Relaxed crystal structures

Ca5Si2Sb (I4/mcm), relaxed in PBEsol:
{"group": "I4/mcm", "cell": {"a": 7.694, "c": 14.572}, "sites": [["Ca", "4c", 0, 0, 0], ["Ca", "16l", 0.1724, 0.6724, 0.1392], ["Si", "8h", 0.3857, 0.8857, 0], ["Sb", "4a", 0, 0, 0.25]]}
